Relaxed structures from a DFT study of interstitial O next to interstitial O in Ga2O3 (C2/m)

They can include metastable forms, forms that only their symmetry keeps from distorting, and reference structures, such as a clean host or a free molecule. Many lattices were held, and may come from another functional. Learned potentials proposed many of the starting structures, and made any amorphous part.

A supercell with the defect (68 Ga and 104 O atoms, charge +1, net moment 1 μB), relaxed in HSE06:
172
Lattice="-3.3507 -4.5598 -11.2842 -1.3888 -12.1593 5.641 -10.8679 6.0797 -5.6454" pbc="T T T"
Ga -13.517 1.485 -15.251
O -13.021 -4.564 -13.582
O -13.055 -1.541 -13.514
O -13.096 1.464 -13.468
Ga -10.155 -3.034 -12.978
Ga -10.183 0.005 -12.953
O -9.16 -4.552 -12.701
O -9.18 -1.507 -12.677
Ga -13.335 -6.079 -12.447
Ga -13.365 -3.069 -12.396
Ga -13.414 -0.071 -12.331
O -11.475 -6.099 -11.706
O -11.492 -3.037 -11.705
O -11.521 0.006 -11.652
O -5.401 -4.573 -11.643
O -13.499 -4.59 -11.081
O -13.534 -7.598 -11.028
O -7.433 -6.089 -10.928
O -7.449 -3.023 -10.901
O -13.559 -1.543 -10.921
Ga -11.625 -7.612 -10.276
Ga -11.617 -4.569 -10.299
Ga -11.647 -1.507 -10.275
Ga -11.699 -10.634 -10.237
Ga -5.551 -6.093 -10.233
Ga -5.617 -3.068 -10.221
Ga -11.667 1.505 -10.207
O -9.726 -7.62 -9.952
O -9.72 -4.571 -9.978
O -9.74 -1.489 -9.961
O -3.647 -6.097 -9.907
O -9.766 1.535 -9.922
Ga -8.768 -9.134 -9.621
Ga -8.772 -6.092 -9.627
Ga -8.814 -3.029 -9.623
Ga -8.778 0.018 -9.626
O -11.837 -3.02 -9.164
O -12.054 -12.15 -9.078
O -12.012 -9.104 -9.09
O -5.898 -7.609 -9.074
O -11.879 -6.105 -9.141
O -5.92 -4.585 -9.068
O -5.867 -1.519 -9.079
O -12.016 -0.007 -9.081
O -12.018 3.047 -9.092
O -8.332 -3.042 -7.862
O -8.323 -0.004 -7.861
O -8.312 -12.151 -7.822
O -8.335 -9.114 -7.843
O -8.345 -6.08 -7.849
Ga -5.428 -10.646 -7.309
Ga -11.556 -9.116 -7.313
Ga -5.436 -7.621 -7.3
Ga -11.596 -6.051 -7.324
Ga -5.446 -4.584 -7.304
Ga -11.643 -3.047 -7.346
Ga -5.457 -1.534 -7.3
Ga -11.566 -0.008 -7.306
Ga -11.565 3.041 -7.309
O -4.43 -12.168 -7.005
O -10.582 -10.637 -7.012
O -4.43 -9.134 -7.015
O -10.608 -7.581 -7.001
O -4.453 -6.099 -7.003
O -10.613 -4.541 -7.01
O -4.442 -3.054 -7.032
O -10.607 -1.54 -7.02
O -10.578 1.518 -7.035
O -10.581 4.564 -7.012
Ga -8.672 -13.661 -6.651
Ga -8.663 -10.624 -6.683
Ga -8.682 -7.592 -6.691
Ga -8.691 -4.557 -6.707
Ga -8.691 -1.528 -6.715
Ga -8.663 1.516 -6.707
Ga -2.592 -3.205 -6.555
O -6.753 -13.662 -5.989
O -6.761 -10.633 -6.002
O -12.942 -9.094 -6.037
O -6.777 -7.608 -6.008
O -12.921 -6.036 -5.958
O -6.78 -4.569 -6.015
O -6.789 -1.535 -6.018
O -6.78 1.516 -6.012
O -8.822 -12.143 -5.272
O -8.825 -9.122 -5.28
O -8.833 -6.078 -5.29
O -8.832 -3.047 -5.309
O -2.731 -1.547 -5.308
O -8.832 -0.007 -5.319
O -8.839 3.036 -5.289
O -2.71 -4.599 -5.228
Ga -6.962 -12.142 -4.588
Ga -6.929 -9.116 -4.597
Ga -13.029 -7.595 -4.584
Ga -6.939 -6.086 -4.609
Ga -6.951 -3.049 -4.618
Ga -6.95 -0.004 -4.623
Ga -6.963 3.049 -4.602
Ga -4.199 -13.749 -4.451
O -5.103 -15.289 -4.336
O -5.03 -12.157 -4.28
O -5.012 -9.147 -4.26
O -11.143 -7.603 -4.272
O -5.028 -6.113 -4.262
O -11.157 -4.56 -4.261
O -5.026 -3.059 -4.299
O -11.16 -1.522 -4.287
O -5.03 -0.008 -4.266
O -11.164 1.516 -4.295
Ga -3.982 -10.653 -4.193
Ga -10.153 -9.116 -3.978
Ga -4.021 -7.626 -3.96
Ga -10.164 -6.079 -3.996
Ga -4.076 -4.587 -3.95
Ga -10.169 -3.039 -4.031
Ga -4.074 -1.54 -3.954
Ga -10.173 0 -4.044
Ga -10.176 3.026 -3.999
O -7.274 -4.564 -3.452
O -7.268 -1.526 -3.468
O -7.272 1.515 -3.461
O -7.266 -10.633 -3.427
O -7.287 -7.599 -3.445
O -2.835 -10.438 -2.738
O -3.584 -14.156 -2.557
O -3.35 -12.882 -2.367
O -9.678 -3.052 -2.273
O -9.708 -9.116 -2.206
O -3.605 -7.568 -2.174
O -9.711 -6.091 -2.22
O -3.569 -4.542 -2.202
O -3.566 -1.518 -2.21
O -3.572 1.535 -2.138
O -3.983 -10.55 -1.893
Ga -6.816 -10.622 -1.655
Ga -6.876 -7.558 -1.664
Ga -6.817 -4.542 -1.679
Ga -6.788 -1.514 -1.704
O -5.846 -6.063 -1.371
O -11.966 -4.532 -1.369
O -5.81 -3.036 -1.41
O -5.864 -12.18 -1.326
O -5.921 -9.062 -1.28
Ga -10.022 -4.563 -1.112
Ga -10.07 -7.6 -1.046
Ga -3.935 -6.029 -1.044
Ga -3.915 -3.027 -1.04
Ga -3.922 -0.008 -1.026
Ga -4.025 -8.946 -0.897
Ga -4.063 -12.055 -0.668
O -2.089 -9.104 -0.356
O -8.199 -7.573 -0.355
O -2.041 -6.079 -0.362
O -8.157 -4.557 -0.384
O -2.031 -3.042 -0.365
O -4.12 -7.545 0.421
O -10.236 -6.056 0.364
O -4.084 -4.562 0.362
O -4.134 -10.606 0.566
Ga -2.187 -7.575 1.044
Ga -2.201 -4.557 1.048
Ga -2.185 -10.619 1.092
O -6.455 -9.101 1.42
O -6.437 -6.074 1.384
Ga -5.47 -7.587 1.711
Ga -5.52 -10.624 1.785
O -2.529 -12.168 2.225
O -2.538 -9.088 2.199
O -2.537 -6.074 2.209
Ga -2.087 -12.149 4.005
Ga -2.109 -9.102 3.952
